Relaxed structures from a DFT study of N on O's site in SnO (P4/nmm)

They can include metastable forms, forms that only their symmetry keeps from distorting, and reference structures, such as a clean host or a free molecule. Many lattices were held, and may come from another functional. Learned potentials proposed many of the starting structures, and made any amorphous part.

A supercell with the defect (1 N, 59 O and 60 Sn atoms, charge -1), relaxed in r2SCAN:
120
Lattice="-3.8079 -7.6159 9.8774 7.6159 3.8079 9.8774 -7.6159 11.4238 0" pbc="T T T"
Sn -2.906 4.752 1.138
Sn -6.662 8.556 1.153
Sn -0.953 -0.954 3.782
Sn -4.762 2.862 3.766
Sn -0.943 2.853 3.765
Sn -4.754 6.658 3.768
Sn -0.945 6.668 3.773
Sn -4.754 10.467 3.774
O -0.952 -2.85 4.943
O -2.866 -0.954 4.935
O -0.949 0.94 4.942
O -4.759 0.962 4.917
O 0.956 2.848 4.945
O -2.851 2.855 4.917
O -4.756 4.762 4.933
O -0.946 4.757 4.913
O -6.665 6.664 4.916
O -2.848 6.663 4.927
O -4.756 8.555 4.924
O -6.653 10.465 4.93
O -2.861 10.47 4.946
O -4.759 12.376 4.923
O -0.951 8.575 4.951
Sn -2.857 -2.856 6.096
Sn 0.956 0.948 6.089
Sn -2.859 0.956 6.081
Sn -6.668 4.761 6.074
Sn -2.845 4.756 6.075
Sn 0.947 4.761 6.105
Sn -6.659 8.561 6.079
Sn -2.855 8.562 6.092
Sn -2.863 12.38 6.093
Sn -4.754 -0.953 8.714
Sn -0.958 -0.955 8.728
Sn -8.551 2.801 8.727
Sn -4.754 2.854 8.72
Sn -0.957 2.863 8.719
Sn 2.837 2.909 8.729
Sn -8.573 6.657 8.724
Sn -4.755 6.666 8.729
Sn -0.957 6.671 8.716
Sn 2.848 6.73 8.737
Sn -4.759 10.479 8.724
Sn -0.965 10.494 8.72
Sn -0.954 14.279 8.724
O -4.74 -2.872 9.82
O -0.972 8.587 9.826
O -2.843 -4.781 9.892
O -0.96 -2.855 9.88
O 0.954 -0.955 9.877
O -6.589 -0.917 9.881
O -2.857 -0.947 9.884
O -8.544 0.928 9.924
O -4.729 0.975 9.868
O -0.95 0.951 9.875
O 2.841 0.972 9.855
O -10.448 2.82 9.862
O -6.651 2.845 9.879
O -2.854 2.858 9.873
O 0.938 2.869 9.883
O 4.734 2.89 9.862
O -8.557 4.739 9.852
O -0.979 4.742 9.868
O 6.705 4.717 9.893
O -4.762 4.761 9.88
O 2.832 4.784 9.923
O 0.881 6.635 9.881
O 4.819 6.603 9.862
O -6.668 6.665 9.876
O -2.855 6.66 9.885
O -4.755 8.565 9.878
N 2.859 8.57 9.886
O -2.873 10.492 9.892
O 0.894 10.533 9.856
O -0.995 12.416 9.892
Sn -2.836 -6.694 11.027
Sn -2.885 -2.864 11.02
Sn 0.951 -2.857 11.031
Sn -6.641 0.934 11.038
Sn -2.856 0.957 11.031
Sn 0.952 0.962 11.024
Sn 4.738 0.981 11.027
Sn -6.666 4.749 11.023
Sn -2.852 4.757 11.032
Sn 0.932 4.782 11.037
Sn 4.758 4.77 11.032
Sn -2.83 8.575 11.022
Sn 1.007 8.58 11.015
Sn -0.952 6.661 13.646
Sn -0.959 10.475 13.643
Sn -0.957 -4.753 13.662
Sn -0.956 -0.951 13.678
Sn 2.855 -0.955 13.671
Sn -4.759 2.858 13.672
Sn -0.948 2.86 13.677
Sn 2.849 2.856 13.66
Sn -4.759 6.663 13.665
O 0.947 -4.755 14.812
O -0.96 -2.854 14.83
O 0.952 -0.956 14.825
O -2.854 -0.942 14.833
O 4.756 -0.95 14.824
O 2.851 0.947 14.822
O -0.948 0.953 14.831
O -2.854 2.859 14.824
O 0.958 2.853 14.833
O -4.769 4.761 14.823
O -0.944 4.759 14.829
O -2.857 6.659 14.814
O 0.952 6.674 14.802
O -4.754 8.565 14.821
O -0.956 8.57 14.792
Sn 0.95 -2.857 15.986
Sn 0.954 0.95 15.986
Sn -2.855 0.955 15.985
Sn -2.851 4.761 15.985
Sn 0.957 4.766 15.979
Sn -2.849 8.562 15.967
Sn 2.867 -0.975 18.598
Sn -0.94 2.792 18.613
